Relaxed surfaces of OsGeSe (Pmn21)

Miller indices refer to the conventional cell with roughly a = 3.0 Å, b = 5.5 Å, c = 6.2 Å. A slab's termination, or an adsorbate's site, needn't be the most stable one. Unless it was free, the lattice is the bulk crystal's, which may come from another functional.

A (010) slab (6 Ge, 6 Os and 6 Se atoms), relaxed in r2SCAN+rVV10:
18
Lattice="3.0345 0 0 0 6.2353 0 0 0 31.7433" pbc="T T F"
Se 1.517 0.332 7.146
Os 0 6.037 8.935
Ge 0 4.062 10.149
Ge 1.517 0.815 10.599
Os 1.517 2.937 11.761
Se 1.517 5.345 12.683
Se 0 2.205 13.545
Os 0 6.077 14.448
Ge 0 3.917 15.512
Ge 1.517 0.8 16.231
Os 1.517 2.959 17.295
Se 1.517 5.323 18.198
Se 0 2.227 19.06
Os 0 6.055 19.982
Ge 0 3.932 21.144
Ge 1.517 0.944 21.594
Os 1.517 2.92 22.808
Se 0 3.45 24.598

A (110) slab (10 Ge, 10 Os and 10 Se atoms), relaxed in r2SCAN+rVV10:
30
Lattice="6.2353 0 0 0 6.2752 0 0 0 25.9809" pbc="T T F"
Se 3.851 3.446 7.011
Ge 5.218 0.446 7.511
Os 6.126 2.633 7.799
Os 3.139 5.682 7.803
Se 0.767 4.902 7.966
Ge 2.133 1.695 8.06
Ge 5.302 1.9 9.923
Se 3.908 4.929 9.887
Os 0.039 4.212 10.265
Os 3.121 0.941 10.401
Se 0.799 0.169 10.792
Ge 2.196 3.23 10.772
Ge 5.318 3.376 12.506
Se 3.901 0.132 12.553
Os 3.153 2.423 13.013
Os 0.036 5.648 12.968
Se 0.783 1.664 13.427
Ge 2.2 4.695 13.474
Se 3.916 1.626 15.189
Ge 5.314 4.841 15.209
Os 0.004 0.855 15.58
Os 3.156 3.859 15.716
Se 0.79 3.142 16.094
Ge 2.185 6.171 16.058
Ge 5.25 0.101 17.921
Se 3.885 3.169 18.015
Os 0.022 2.389 18.178
Os 3.008 5.438 18.182
Ge 2.1 1.35 18.47
Se 0.733 4.624 18.97

A (011) slab (8 Ge, 8 Os and 8 Se atoms), relaxed in r2SCAN+rVV10 with the first 10 atoms held:
24
Lattice="3.0345 0 0 0 8.3095 0 0 0 30.5398" pbc="T T F"
Se 1.517 8.214 12.382
Os 0 1.635 13.202
Os 1.517 5.864 13.286
Ge 1.517 3.534 13.918
Se 0 6.459 15.107
Ge 0 0.714 15.433
Se 1.517 3.535 16.503
Os 0 5.265 17.324
Os 1.517 1.185 17.408
Ge 1.517 7.165 18.04
Ge 0 0.58 7.752
Se 1.517 4.583 8.185
Os 1.517 2.179 9.117
Os 0 6.315 9.097
Ge 1.517 8.145 9.898
Se 0 2.808 10.93
Ge 0 5.371 11.286
Se 0 1.799 19.236
Ge 0 4.398 19.592
Se 1.517 7.189 20.529
Os 0 0.591 21.363
Os 1.517 4.881 21.568
Ge 1.517 2.515 22.061
Se 0 6.063 23.137

A (100) slab (20 Ge, 20 Os and 20 Se atoms), relaxed in r2SCAN+rVV10:
60
Lattice="6.2353 0 0 0 10.9854 0 0 0 29.5526" pbc="T T F"
Se 3.808 7.888 6.962
Os 6.075 6.886 7.324
Ge 2.024 5.97 7.494
Se 0.812 3.102 8.482
Ge 5.267 5.078 8.641
Se 0.753 8.697 8.583
Os 2.996 4.2 8.843
Os 3.141 9.442 8.791
Ge 5.205 10.599 9.004
Se 3.884 2.29 10.094
Ge 2.192 0.316 10.161
Os 0.026 1.385 10.227
Ge 2.173 5.889 10.326
Os 0.002 6.983 10.265
Se 3.917 7.789 10.256
Se 0.803 3.184 11.679
Os 3.165 4.04 11.714
Ge 5.344 5.116 11.71
Se 0.78 8.698 11.767
Os 3.136 9.547 11.78
Ge 5.301 10.629 11.824
Ge 2.203 0.376 13.235
Os 0.029 1.444 13.233
Se 3.911 2.31 13.234
Ge 2.198 5.84 13.279
Os 0.034 6.92 13.274
Se 3.905 7.782 13.277
Ge 5.317 5.132 14.748
Se 0.792 3.191 14.757
Os 3.152 4.062 14.766
Se 0.792 8.684 14.796
Os 3.152 9.555 14.787
Ge 5.317 10.625 14.804
Ge 2.198 0.348 16.273
Os 0.034 1.427 16.279
Se 3.905 2.289 16.275
Ge 2.203 5.869 16.318
Os 0.029 6.937 16.32
Se 3.911 7.803 16.319
Ge 5.301 5.136 17.729
Se 0.78 3.205 17.786
Os 3.136 4.054 17.772
Os 3.165 9.533 17.839
Ge 5.344 10.609 17.843
Se 0.803 8.676 17.874
Ge 2.173 0.397 19.226
Os 0.002 1.491 19.288
Se 3.917 2.296 19.297
Os 0.026 6.878 19.326
Ge 2.192 5.809 19.392
Se 3.884 7.782 19.458
Ge 5.205 5.106 20.549
Os 2.996 9.692 20.71
Os 3.141 3.949 20.761
Ge 5.267 10.57 20.912
Se 0.753 3.205 20.97
Se 0.812 8.595 21.071
Ge 2.024 0.477 22.058
Os 6.075 1.393 22.228
Se 3.808 2.396 22.59
